Relaxed structures: amorphous Zr49Hf43Ge8 oxide

A learned potential made each cell by melting and quenching, and DFT then relaxed it at 0 K.

A cell of the glass, with its volume free (Ge3Hf14O66Zr16), relaxed in r2SCAN+rVV10:
99
Lattice="10.709 0 0 0 10.709 0 0 0 10.709" pbc="T T T"
Hf 8.607 1.256 -0.001
Hf 2.801 9.821 0.257
Zr 4.982 1.663 0.616
O 1.409 8.05 0.574
O 2.633 1.788 0.733
O 7.269 7.212 0.733
O 10.364 0.796 0.792
O 7.228 10.703 0.819
Hf 2.45 3.998 0.881
O 8.158 4.522 0.868
Zr 6.021 8.929 1.008
O 4.351 3.525 1.13
Zr 10.413 9.492 1.176
O 4.448 10.222 1.33
Zr 6.414 5.578 1.594
O 4.887 7.172 1.658
O 0.519 3.369 1.792
O 9.795 7.46 1.76
O 1.542 10.173 1.872
O 8.487 2.055 1.997
O 2.557 5.581 2.18
Zr 1.167 1.456 2.285
O 5.725 1.622 2.503
Zr 0.961 6.889 2.505
Hf 9.292 3.89 2.576
O 9.313 10.04 2.752
O 6.638 9.279 2.851
Hf 7.448 0.491 2.961
O 7.886 5.503 3.042
Ge 3.939 6.621 3.139
O 5.273 5.276 3.25
O 10.516 5.495 3.334
O 2.57 7.859 3.271
O 2.608 2.349 3.573
Hf 8.984 6.839 4.026
O 0.438 0.889 4.086
Zr 4.444 1.518 4.15
O 10.667 8.079 4.164
O 8.966 3.319 4.411
O 4.7 7.823 4.376
O 3.062 10.707 4.457
O 5.915 0.204 4.641
O 8.141 8.515 4.707
O 8.424 0.659 4.757
O 3.55 5.546 4.754
Hf 9.919 10.027 4.757
O 5.716 3.181 5.048
Ge 5.268 4.912 5.045
Zr 6.197 8.992 5.011
Hf 2.801 8.865 5.103
Zr 1.72 1.696 5.576
O 6.635 5.838 5.65
O 1.768 7.091 5.775
O 9.313 6.365 5.946
O 1.033 9.582 6.004
O 3.848 1.795 6.122
Zr 8.757 2.292 6.083
O 1.572 3.582 6.228
O 10.424 1.247 6.522
Hf 2.471 5.348 6.471
O 4.099 9.044 6.584
Hf 0.052 7.603 6.699
O 4.429 4.525 6.811
O 9.509 9.36 6.814
O 7.102 1.623 7.037
O 6.64 8.931 7.031
Hf 5.409 2.587 7.101
O 9.197 4.052 7.201
Hf 7.819 5.75 7.313
O 1.932 0.917 7.492
O 0.828 5.837 7.816
Hf 0.331 10.444 7.941
O 3.4 6.565 7.983
O 6.627 4.056 8.135
O 6.012 6.581 8.244
Hf 4.949 8.282 8.206
O 8.813 7.378 8.305
O 0.828 8.419 8.405
Zr 8.073 9.283 8.436
O 4.23 2.943 8.843
Zr 10.456 4.3 8.846
O 9.193 0.262 8.901
Zr 4.698 5.074 8.869
Zr 2.568 1.702 9.187
O 8.501 5.295 9.274
Zr 1.876 6.97 9.502
O 1.353 3.314 9.628
O 6.302 9.096 9.57
O 9.096 2.94 9.702
O 1.388 10.665 9.729
O 4.054 0.463 9.779
O 3.557 8.346 9.788
Ge 7.469 3.896 9.896
O 3.03 5.328 10.16
O 0.179 5.82 10.325
O 9.242 8.877 10.312
O 6.715 2.302 10.363
O 6.005 4.92 10.41
Zr 9.053 6.868 10.546

A cell of the glass, with its volume free (Ge3Hf14O66Zr16), relaxed in r2SCAN+rVV10:
99
Lattice="10.6901 0 0 0 10.6901 0 0 0 10.6901" pbc="T T T"
Zr 9.969 7.301 0.044
O 4.704 6.488 0.076
O 5.733 8.919 0.06
Zr 1.61 10.165 0.244
Hf 4.635 2.017 0.255
O 10.114 9.434 0.573
O 3.259 0.472 0.797
O 1.733 5.909 0.897
Zr 6.635 7.328 0.967
O 2.953 8.436 0.955
O 1.027 3.247 1.116
O 3.716 3.529 1.195
O 9.447 5.796 1.241
Zr 7.989 4.393 1.304
O 6.512 2.949 1.415
O 5.727 0.587 1.459
O 0.288 0.84 1.459
Hf 7.56 1.311 1.618
Zr 4.523 9.644 1.707
O 9.197 2.648 1.779
Ge 2.323 4.437 1.757
O 0.111 7.651 2.082
O 8.258 8.046 2.103
O 6.672 5.681 2.357
O 5.29 7.865 2.569
O 1.465 9.568 2.583
Hf 10.06 9.707 2.614
O 3.323 5.81 2.834
Zr 2.008 7.453 2.805
Zr 0.34 2.275 2.977
O 8.289 0.248 3.156
Hf 9.348 6.712 3.257
O 1.568 3.982 3.381
O 8.881 4.703 3.359
O 3.984 10.153 3.563
Zr 5.196 5.881 3.657
O 2.22 1.629 3.899
O 0.06 0.432 4.044
O 0.627 6.295 4.114
O 9.768 8.585 4.24
O 4.409 3.892 4.446
Zr 2.003 10.341 4.461
O 2.695 8.242 4.59
Ge 7.626 0.574 4.828
O 10.005 2.652 4.785
O 6.275 10.23 4.85
O 7.348 2.343 4.903
Zr 2.605 3.223 5.037
O 6.653 4.896 4.974
Hf 8.65 4.149 5.207
O 8.63 6.546 5.328
O 5.38 7.153 5.299
Zr 4.688 9.158 5.286
Ge 0.846 5.903 5.821
O 8.81 10.584 5.915
Zr 5.64 3.361 6.027
O 3.354 10.582 6.069
Hf 9.39 8.504 6.21
O 0.827 10.146 6.247
Zr 10.429 1.265 6.274
O 2.241 4.943 6.29
O 10.301 4.745 6.394
O 1.367 2.376 6.64
Hf 6.79 6.367 6.579
O 0.491 7.401 6.616
O 3.787 2.636 6.724
O 7.599 8.206 7.016
O 6.054 1.66 7.122
O 7.845 4.548 7.215
O 5.321 4.873 7.274
O 5.074 9.526 7.372
O 9.117 2.161 7.638
Hf 4.114 0.701 7.867
Zr 1.571 8.864 7.87
O 10.119 9.129 8.04
Hf 2.398 3.53 8.172
O 2.949 7.516 8.215
Hf 9.562 4.412 8.364
O 7.671 10.508 8.424
O 6.084 6.922 8.452
Zr 7.226 1.833 8.724
Zr 6.371 8.956 8.755
O 2.632 10.268 8.902
O 0.586 3.467 9.061
O 10.011 6.133 9.106
O 3.311 2.149 9.243
O 3.275 5.004 9.219
Hf 5.415 5.198 9.348
O 5.469 0.649 9.441
Hf 9.264 10.065 9.532
O 0.263 0.615 9.602
O 5.862 3.198 9.589
O 1.118 8.217 9.904
O 8.763 3.499 10.015
O 8.211 8.276 10.018
Hf 2.857 6.879 10.118
O 8.393 1.017 10.533
O 7.1 5.586 10.538
Hf 10.396 2.303 10.623

A cell of the glass, with its volume free (Ge3Hf14O66Zr16), relaxed in r2SCAN+rVV10:
99
Lattice="10.727 0 0 0 10.727 0 0 0 10.727" pbc="T T T"
O 6.155 4.352 0.252
Ge 0.811 8.564 0.26
O 8.227 10.495 0.32
O 10.243 2.375 0.412
Zr 4.151 3.52 0.41
O 7.702 6.69 0.392
O 9.622 8.185 0.4
Zr 3.999 9.088 0.437
O 2.631 10.656 0.514
O 3.493 7.035 0.845
O 5.805 8.219 1.08
O 2.31 4.277 1.225
Zr 7.741 8.666 1.315
Hf 8.572 1.561 1.385
O 9.871 5.066 1.354
O 1.524 1.769 1.528
Hf 0.526 3.513 1.928
O 1.311 8.464 1.919
O 4.181 2.015 1.974
Ge 2.897 0.743 2.087
O 6.902 2.368 2.321
O 4.661 4.871 2.263
O 4.369 10.249 2.325
Zr 2.911 5.89 2.47
O 7.441 10.51 2.606
O 9.779 2.131 2.906
O 7.66 5.469 3.025
Zr 5.703 0.913 3.134
O 0.918 5.423 3.083
Zr 9.498 6.186 3.092
O 8.493 8.084 3.087
Zr 6.303 4.169 3.405
O 1.994 0.193 3.545
O 2.977 7.5 3.745
O 10.262 10.055 3.71
O 1.338 2.915 3.808
Zr 1.313 8.903 3.887
Hf 0.227 1.211 4.33
Hf 8.321 9.837 4.428
O 5.121 2.545 4.531
O 9.7 4.829 4.521
O 2.872 5.199 4.792
O 0.035 7.43 4.801
O 6.459 0.195 4.902
O 7.529 3.193 4.937
Hf 0.936 4.453 4.983
O 5.475 5.216 5.012
O 9.046 0.671 5.471
O 2.433 8.949 5.601
O 10.437 2.735 5.842
Zr 3.371 7.098 5.776
Hf 4.08 3.872 6.007
O 8.288 8.585 5.979
O 0.902 0.308 6.099
Zr 6.426 1.803 6.199
Zr 8.768 3.972 6.244
O 8.115 5.928 6.405
O 5.273 7.774 6.434
O 2.112 3.593 6.622
Zr 9.671 7.333 6.598
O 4.368 2.034 6.902
O 10.692 5.102 6.866
Hf 6.134 5.936 6.854
O 4.044 5.562 7.143
Zr 10.066 1.078 7.202
O 6.125 3.883 7.169
Hf 1.823 9.526 7.433
O 8.089 2.406 7.457
O 2.187 7.375 7.513
O 6.231 0.28 7.635
O 10.523 9.174 7.601
O 3.826 9.944 7.64
Ge 0.939 3.961 7.913
Zr 5.54 9.029 8.051
O 1.868 0.498 8.543
O 0.224 2.481 8.519
O 8.883 0.309 8.598
Zr 3.926 1.095 8.62
O 9.322 7.235 8.617
O 6.451 5.883 8.84
Hf 6.99 3.806 9.203
O 8.839 4.558 9.151
O 1.487 4.903 9.194
O 7.253 9.06 9.203
Hf 9.274 9.192 9.271
Hf 2.624 6.56 9.408
O 4.63 7.761 9.402
Zr 7.006 0.62 9.513
O 5.478 2.257 9.463
O 2.284 8.661 9.84
O 2.893 2.355 9.936
O 5.078 10.406 9.912
O 4.037 5.179 9.971
Hf 1.096 1.312 10.292
Hf 9.473 6.035 10.306
O 7.767 2.261 10.415
O 0.776 6.838 10.423
O 0.148 10.153 10.357
Hf 5.662 6.362 10.691

A cell of the glass, with its volume free (Ge3Hf14O66Zr16), relaxed in r2SCAN+rVV10:
99
Lattice="10.6967 0 0 0 10.6967 0 0 0 10.6967" pbc="T T T"
Zr 3.695 7.155 0.061
O 5.72 7.374 0.144
O 3.163 4.733 0.267
O 1.122 3.265 0.39
O 5.501 10.518 0.559
Zr 0.235 9.567 0.869
O 10.611 0.799 1.09
O 7.541 1.093 1.054
O 5.014 3.096 1.142
O 9.225 3.218 1.09
Zr 9.064 5.898 1.123
O 3.421 8.857 1.175
Hf 2.886 2.808 1.39
Hf 7.038 3.139 1.356
O 2.948 0.803 1.552
O 9.738 7.795 1.592
O 7.222 5.189 1.652
O 7.465 8.945 1.695
O 4.225 6.438 1.932
Zr 6.078 7.279 2.217
Hf 6.493 0.04 2.469
Ge 10.257 3.142 2.567
O 1.187 9.453 2.711
O 1.284 2.829 2.783
O 9.967 4.916 2.764
Ge 8.718 8.523 3.038
Zr 3.394 9.967 2.959
O 1.709 6.027 3.136
O 5.322 8.99 3.128
O 6.841 2.258 3.209
O 3.612 3.448 3.393
O 4.836 0.73 3.534
Hf 3.504 5.468 3.538
O 7.824 7.022 3.502
O 8.211 10.187 3.71
O 9.717 2.169 3.91
O 5.451 6.411 4.098
O 10.047 8.111 4.158
O 2.205 0.407 4.438
Hf 0.123 5.985 4.358
O 3.035 8.54 4.431
Zr 5.526 2.319 4.739
Zr 2.045 2.381 4.697
Hf 1.053 9.199 4.723
O 0.85 4.246 5.122
Zr 8.945 0.832 5.21
O 6.148 4.203 5.505
O 3.433 5.684 5.519
Hf 7.282 6.183 5.499
Zr 4.652 7.805 5.452
O 9.178 5.325 5.56
O 1.037 7.275 5.621
O 6.762 1.036 5.719
O 6.681 8.318 5.68
O 10.544 10.456 5.713
O 3.71 2.681 5.946
O 1.041 2.146 6.443
O 4.622 9.756 6.445
O 8.892 2.355 6.575
Hf 10.341 3.754 6.737
O 5.648 6.366 6.841
Hf 4.51 4.681 6.896
Zr 6.637 9.991 6.953
O 8.611 10.331 7.116
O 3.462 7.645 7.157
O 1.657 9.372 7.232
O 7.914 6.78 7.418
Hf 1.522 7.232 7.541
O 0.512 5.473 7.727
Ge 3.425 9.41 7.725
O 5.496 3.209 7.932
Zr 2.283 2.04 8.036
O 8.793 4.282 8.147
Zr 10.386 9.979 8.071
Zr 7.46 2.643 8.153
O 10.427 7.936 8.224
O 2.978 4.03 8.263
O 3.411 0.378 8.369
O 6.466 0.767 8.519
Hf 9.389 6.167 8.579
O 0.517 3.229 8.664
O 6.733 8.965 8.747
O 0.706 0.852 8.861
Hf 6.409 7.01 8.894
O 4.864 5.643 9.081
O 4.042 8.803 9.315
O 8.653 1.571 9.398
O 2.13 6.699 9.468
Hf 1.504 4.752 9.696
Zr 4.768 3.724 9.849
O 9.379 9.783 9.941
O 6.831 3.444 10.036
O 8.028 6.487 10.034
O 3.347 2.119 10.06
Zr 7.426 10.577 10.077
Hf 10.389 2.016 10.269
O 1.6 9.594 10.251
O 10.414 5.557 10.365
Zr 3.587 10.55 10.489
